Relaxed surfaces of Co10GeB3 (Fm-3m)

Miller indices refer to the conventional cell with roughly a = 10.4 Å. A slab's termination, or an adsorbate's site, needn't be the most stable one. Unless it was free, the lattice is the bulk crystal's, which may come from another functional.

A (111) slab (12 B, 40 Co and 4 Ge atoms, net moment 45.6 μB), relaxed in RPBE with the first 28 atoms held:
56
Lattice="7.411 0 0 -3.7055 6.4181 0 0 0 25.263" pbc="T T F"
Ge 3.706 2.139 5.467
Co 2.471 0.015 5.846
Co 4.94 0.015 5.846
Co 1.248 2.132 5.846
Co 6.163 2.132 5.846
Co 2.483 4.271 5.846
Co 4.928 4.271 5.846
Co 0 0 6.591
B 0 1.897 7.467
B -2.063 5.47 7.467
B 2.063 5.47 7.467
Co -1.237 3.564 7.793
Co 1.237 3.564 7.793
Co 0 5.708 7.793
Co 1.884 1.088 8.034
Co 5.527 1.088 8.034
Co 3.706 4.243 8.034
Co 0 2.043 9.508
Co -1.937 5.397 9.508
Co 1.937 5.397 9.508
Co 3.706 0.712 9.793
Co 2.47 2.853 9.793
Co 4.941 2.853 9.793
B 1.645 0.95 10.129
B 5.766 0.95 10.129
B 3.706 4.519 10.129
Ge 0 4.279 10.298
Co 0 0 10.952
Co -1.233 2.14 11.817
Co 1.233 2.14 11.817
Co -2.468 4.28 11.817
Co 2.468 4.28 11.817
Co -1.235 6.416 11.817
Co 1.235 6.416 11.817
Co 0 4.279 12.686
Ge 0 0 13.301
B -1.649 3.327 13.508
B 1.649 3.327 13.508
B 0 6.183 13.508
Co 2.458 1.419 13.837
Co 4.953 1.419 13.837
Co 3.706 3.58 13.837
Co 0 2.208 14.126
Co -1.793 5.314 14.126
Co 1.793 5.314 14.126
Co -1.734 3.278 15.566
Co 1.734 3.278 15.566
Co 0 6.281 15.566
Co 1.254 0.724 15.865
Co 6.157 0.724 15.865
Co 3.706 4.97 15.865
Ge 3.706 2.139 16.092
B 0 2.389 16.16
B -1.637 5.224 16.16
B 1.637 5.224 16.16
Co 0 4.279 16.947

A (111) slab with H added as an adsorbate (12 B, 40 Co, 4 Ge and 1 H atoms, net moment 45.5 μB), relaxed in RPBE with the first 28 atoms held:
57
Lattice="7.411 0 0 -3.7055 6.4181 0 0 0 25.263" pbc="T T F"
Ge 3.706 2.139 5.467
Co 2.471 0.015 5.846
Co 4.94 0.015 5.846
Co 1.248 2.132 5.846
Co 6.163 2.132 5.846
Co 2.483 4.271 5.846
Co 4.928 4.271 5.846
Co 0 0 6.591
B 0 1.897 7.467
B -2.063 5.47 7.467
B 2.063 5.47 7.467
Co -1.237 3.564 7.793
Co 1.237 3.564 7.793
Co 0 5.708 7.793
Co 1.884 1.088 8.034
Co 5.527 1.088 8.034
Co 3.706 4.243 8.034
Co 0 2.043 9.508
Co -1.937 5.397 9.508
Co 1.937 5.397 9.508
Co 3.706 0.712 9.793
Co 2.47 2.853 9.793
Co 4.941 2.853 9.793
B 1.645 0.95 10.129
B 5.766 0.95 10.129
B 3.706 4.519 10.129
Ge 0 4.279 10.298
Co 0 0 10.952
Co -1.233 2.139 11.82
Co 1.233 2.139 11.82
Co -2.47 4.281 11.82
Co 2.47 4.281 11.82
Co -1.237 6.417 11.82
Co 1.237 6.417 11.82
Co 0 4.279 12.682
Ge 0 0 13.305
B -1.65 3.326 13.509
B 1.65 3.326 13.509
B 0 6.184 13.509
Co 2.454 1.417 13.852
Co 4.957 1.417 13.852
Co 3.706 3.585 13.852
Co 0 2.211 14.121
Co -1.791 5.313 14.121
Co 1.791 5.313 14.121
Co -1.742 3.273 15.56
Co 1.742 3.273 15.56
Co 0 6.29 15.56
Co 1.248 0.721 15.922
Co 6.163 0.721 15.922
Co 3.706 4.977 15.922
Ge 3.706 2.139 16.097
B 0 2.418 16.145
B -1.612 5.209 16.145
B 1.612 5.209 16.145
H 0 0 16.902
Co 0 4.279 16.958

A (111) slab with H added as an adsorbate (12 B, 40 Co, 4 Ge and 1 H atoms, net moment 44.6 μB), relaxed in RPBE with the first 28 atoms held:
57
Lattice="7.411 0 0 -3.7055 6.4181 0 0 0 25.263" pbc="T T F"
Co 0 4.279 5.825
B 0 2.389 6.611
B -1.637 5.224 6.611
B 1.637 5.224 6.611
Ge 3.706 2.139 6.678
Co 1.254 0.724 6.908
Co 6.157 0.724 6.908
Co 3.706 4.97 6.908
Co -1.735 3.277 7.206
Co 1.735 3.277 7.206
Co 0 6.282 7.206
Co 0 2.214 8.645
Co -1.788 5.311 8.645
Co 1.788 5.311 8.645
Co 2.459 1.42 8.934
Co 4.952 1.42 8.934
Co 3.706 3.579 8.934
B -1.645 3.329 9.27
B 1.645 3.329 9.27
B 0 6.178 9.27
Ge 0 0 9.439
Co 0 4.279 10.093
Co -1.234 2.139 10.952
Co 1.234 2.139 10.952
Co -2.47 4.28 10.952
Co 2.47 4.28 10.952
Co -1.236 6.417 10.952
Co 1.236 6.417 10.952
Co -3.704 6.417 11.799
Ge 0 4.279 12.472
B 1.64 0.945 12.645
B 5.773 0.946 12.642
B 3.707 4.526 12.645
Co 3.706 0.725 12.96
Co 2.478 2.848 12.959
Co 4.931 2.846 12.96
Co 0.001 2.016 13.268
Co -1.958 5.409 13.268
Co 1.96 5.409 13.268
Co 1.862 1.075 14.747
Co 5.546 1.077 14.743
Co 3.705 4.268 14.747
Co 1.229 3.569 14.937
Co -1.226 3.563 14.952
Co 0.007 5.699 14.952
B 0.007 1.888 15.311
B -2.064 5.47 15.305
B 2.074 5.468 15.311
Co -3.704 6.417 16.214
Ge 3.686 2.151 16.26
Co 2.47 0.01 16.919
Co 4.928 0.026 16.921
Co 6.147 2.137 16.921
Co 1.227 2.156 16.948
Co 2.452 4.278 16.948
Co 4.932 4.274 16.919
H 1.518 3.402 18.029

A (111) slab with H added as an adsorbate (12 B, 40 Co, 4 Ge and 1 H atoms, net moment 45.6 μB), relaxed in RPBE with the first 28 atoms held:
57
Lattice="7.411 0 0 -3.7055 6.4181 0 0 0 25.263" pbc="T T F"
Ge 3.706 2.139 5.467
Co 2.471 0.015 5.846
Co 4.94 0.015 5.846
Co 1.248 2.132 5.846
Co 6.163 2.132 5.846
Co 2.483 4.271 5.846
Co 4.928 4.271 5.846
Co 0 0 6.591
B 0 1.897 7.467
B -2.063 5.47 7.467
B 2.063 5.47 7.467
Co -1.237 3.564 7.793
Co 1.237 3.564 7.793
Co 0 5.708 7.793
Co 1.884 1.088 8.034
Co 5.527 1.088 8.034
Co 3.706 4.243 8.034
Co 0 2.043 9.508
Co -1.937 5.397 9.508
Co 1.937 5.397 9.508
Co 3.706 0.712 9.793
Co 2.47 2.853 9.793
Co 4.941 2.853 9.793
B 1.645 0.95 10.129
B 5.766 0.95 10.129
B 3.706 4.519 10.129
Ge 0 4.279 10.298
Co 0 0 10.952
Co -1.232 2.138 11.818
Co 1.232 2.14 11.818
Co -2.47 4.282 11.818
Co 2.469 4.281 11.82
Co -1.236 6.415 11.818
Co 1.236 6.416 11.82
Co -0.001 4.278 12.682
Ge 3.696 6.413 13.307
B -1.651 3.325 13.505
B 1.647 3.329 13.511
B 0.002 6.18 13.511
Co 2.459 1.42 13.842
Co 4.955 1.417 13.844
Co 3.705 3.583 13.844
Co -0.001 2.211 14.12
Co -1.791 5.312 14.12
Co 1.788 5.311 14.129
Co -1.739 3.275 15.559
Co 1.739 3.284 15.564
Co 0.008 6.282 15.564
Co 1.279 0.738 15.873
Co 6.192 0.748 15.89
Co 3.744 4.988 15.89
Ge 3.703 2.138 16.096
B 0.011 2.404 16.157
B -1.618 5.225 16.157
B 1.658 5.236 16.199
Co -0.005 4.276 16.955
H 2.655 5.811 17.022

A (111) slab with S added as an adsorbate (12 B, 40 Co, 4 Ge and 1 S atoms, net moment 44.5 μB), relaxed in RPBE with the first 28 atoms held:
57
Lattice="7.411 0 0 -3.7055 6.4181 0 0 0 25.263" pbc="T T F"
Co 0 4.279 5.825
B 0 2.389 6.611
B -1.637 5.224 6.611
B 1.637 5.224 6.611
Ge 3.706 2.139 6.678
Co 1.254 0.724 6.908
Co 6.157 0.724 6.908
Co 3.706 4.97 6.908
Co -1.735 3.277 7.206
Co 1.735 3.277 7.206
Co 0 6.282 7.206
Co 0 2.214 8.645
Co -1.788 5.311 8.645
Co 1.788 5.311 8.645
Co 2.459 1.42 8.934
Co 4.952 1.42 8.934
Co 3.706 3.579 8.934
B -1.645 3.329 9.27
B 1.645 3.329 9.27
B 0 6.178 9.27
Ge 0 0 9.439
Co 0 4.279 10.093
Co -1.234 2.139 10.952
Co 1.234 2.139 10.952
Co -2.47 4.28 10.952
Co 2.47 4.28 10.952
Co -1.236 6.417 10.952
Co 1.236 6.417 10.952
Co -0.001 0.003 11.802
Ge 0.002 4.272 12.47
B 5.77 0.944 12.649
B 3.708 4.526 12.64
B 1.638 0.948 12.655
Co 4.93 2.842 12.947
Co 3.703 0.726 12.955
Co 2.48 2.844 12.957
Co -0.001 2.007 13.284
Co -1.96 5.417 13.268
Co 1.959 5.407 13.268
Co 3.717 4.236 14.736
Co 1.873 1.092 14.791
Co 5.51 1.068 14.772
Co -1.231 3.556 14.915
Co 1.239 3.567 14.91
Co -0.011 5.697 14.909
B -0.011 1.876 15.323
B -2.089 5.473 15.296
B 2.09 5.472 15.308
Co 3.696 6.417 16.223
Ge 3.614 2.089 16.47
Co 6.075 2.104 16.913
Co 4.934 4.231 16.899
Co 2.521 4.282 16.929
Co -1.295 6.379 16.943
Co 1.098 2.238 16.986
Co 1.147 6.285 16.966
S 0.673 4.292 18.114

A (111) slab with S added as an adsorbate (12 B, 40 Co, 4 Ge and 1 S atoms, net moment 45 μB), relaxed in RPBE with the first 28 atoms held:
57
Lattice="7.411 0 0 -3.7055 6.4181 0 0 0 25.263" pbc="T T F"
Co 0 4.279 5.825
B 0 2.389 6.611
B -1.637 5.224 6.611
B 1.637 5.224 6.611
Ge 3.706 2.139 6.678
Co 1.254 0.724 6.908
Co 6.157 0.724 6.908
Co 3.706 4.97 6.908
Co -1.735 3.277 7.206
Co 1.735 3.277 7.206
Co 0 6.282 7.206
Co 0 2.214 8.645
Co -1.788 5.311 8.645
Co 1.788 5.311 8.645
Co 2.459 1.42 8.934
Co 4.952 1.42 8.934
Co 3.706 3.579 8.934
B -1.645 3.329 9.27
B 1.645 3.329 9.27
B 0 6.178 9.27
Ge 0 0 9.439
Co 0 4.279 10.093
Co -1.234 2.139 10.952
Co 1.234 2.139 10.952
Co -2.47 4.28 10.952
Co 2.47 4.28 10.952
Co -1.236 6.417 10.952
Co 1.236 6.417 10.952
Co 0 0 11.801
Ge 0 4.279 12.469
B 1.642 0.948 12.651
B 5.769 0.948 12.651
B 3.706 4.522 12.651
Co 3.706 0.729 12.948
Co 2.484 2.845 12.948
Co 4.927 2.845 12.948
Co 0 2.005 13.27
Co -1.969 5.416 13.27
Co 1.969 5.416 13.27
Co 1.89 1.091 14.779
Co 5.521 1.091 14.779
Co 3.706 4.236 14.779
Co -1.231 3.568 14.89
Co 1.231 3.568 14.89
Co 0 5.7 14.89
B 0 1.866 15.294
B -2.09 5.485 15.294
B 2.09 5.485 15.294
Co 0 0 16.23
Ge 3.706 2.139 16.549
Co -1.214 2.176 16.932
Co 1.214 2.176 16.932
Co -2.428 4.278 16.932
Co 2.428 4.278 16.932
Co -1.214 6.381 16.932
Co 1.214 6.381 16.932
S 0 4.279 17.887

A (111) slab with S added as an adsorbate (12 B, 40 Co, 4 Ge and 1 S atoms, net moment 44.4 μB), relaxed in RPBE with the first 28 atoms held:
57
Lattice="7.411 0 0 -3.7055 6.4181 0 0 0 25.263" pbc="T T F"
Co 0 4.279 5.825
B 0 2.389 6.611
B -1.637 5.224 6.611
B 1.637 5.224 6.611
Ge 3.706 2.139 6.678
Co 1.254 0.724 6.908
Co 6.157 0.724 6.908
Co 3.706 4.97 6.908
Co -1.735 3.277 7.206
Co 1.735 3.277 7.206
Co 0 6.282 7.206
Co 0 2.214 8.645
Co -1.788 5.311 8.645
Co 1.788 5.311 8.645
Co 2.459 1.42 8.934
Co 4.952 1.42 8.934
Co 3.706 3.579 8.934
B -1.645 3.329 9.27
B 1.645 3.329 9.27
B 0 6.178 9.27
Ge 0 0 9.439
Co 0 4.279 10.093
Co -1.234 2.139 10.952
Co 1.234 2.139 10.952
Co -2.47 4.28 10.952
Co 2.47 4.28 10.952
Co -1.236 6.417 10.952
Co 1.236 6.417 10.952
Co 0.007 0.004 11.804
Ge -0.02 4.267 12.469
B 5.77 0.949 12.628
B 3.707 4.522 12.628
B 1.644 0.949 12.685
Co 3.7 0.732 12.953
Co 2.484 2.838 12.953
Co 4.939 2.852 12.959
Co 1.95 5.404 13.238
Co 0.001 2.002 13.288
Co -1.971 5.419 13.288
Co 5.501 1.069 14.729
Co 3.676 4.229 14.729
Co 1.834 1.059 14.869
Co 1.234 3.57 14.885
Co 0.003 5.702 14.885
Co -1.238 3.564 14.955
B -0.038 1.851 15.312
B -2.121 5.459 15.312
B 2.09 5.485 15.275
Co 3.685 6.406 16.217
Ge 3.352 1.935 16.684
Co 5.906 2.067 16.884
Co 4.743 4.082 16.884
Co 2.393 4.288 16.926
Co 1.205 6.346 16.926
Co 0.847 2.436 16.994
Co -1.173 5.933 16.994
S 0.35 4.481 18.041

A (111) slab (12 B, 40 Co and 4 Ge atoms, net moment 45.6 μB), relaxed in RPBE with the first 28 atoms held:
56
Lattice="7.411 0 0 -3.7055 6.4181 0 0 0 25.263" pbc="T T F"
Co 0 4.279 5.825
B 0 2.389 6.611
B -1.637 5.224 6.611
B 1.637 5.224 6.611
Ge 3.706 2.139 6.678
Co 1.254 0.724 6.908
Co 6.157 0.724 6.908
Co 3.706 4.97 6.908
Co -1.735 3.277 7.206
Co 1.735 3.277 7.206
Co 0 6.282 7.206
Co 0 2.214 8.645
Co -1.788 5.311 8.645
Co 1.788 5.311 8.645
Co 2.459 1.42 8.934
Co 4.952 1.42 8.934
Co 3.706 3.579 8.934
B -1.645 3.329 9.27
B 1.645 3.329 9.27
B 0 6.178 9.27
Ge 0 0 9.439
Co 0 4.279 10.093
Co -1.234 2.139 10.952
Co 1.234 2.139 10.952
Co -2.47 4.28 10.952
Co 2.47 4.28 10.952
Co -1.236 6.417 10.952
Co 1.236 6.417 10.952
Co 3.704 6.417 11.8
Ge -0.002 4.278 12.476
B 1.636 0.945 12.637
B 5.771 0.945 12.636
B 3.704 4.526 12.636
Co 3.703 0.72 12.969
Co 2.475 2.847 12.969
Co 4.932 2.847 12.968
Co -0.003 2.011 13.278
Co -1.965 5.41 13.278
Co 1.96 5.411 13.278
Co 1.887 1.09 14.74
Co 5.516 1.09 14.739
Co 3.702 4.233 14.739
Co -1.243 3.561 14.974
Co 1.236 3.561 14.973
Co -0.004 5.708 14.973
B -0.004 1.897 15.308
B -2.064 5.466 15.308
B 2.056 5.466 15.308
Co 3.701 6.416 16.173
Co 2.467 0.013 16.926
Co 4.935 0.013 16.926
Co 1.244 2.13 16.927
Co 6.157 2.13 16.926
Co 2.478 4.267 16.926
Co 4.922 4.267 16.926
Ge 3.701 2.137 17.317
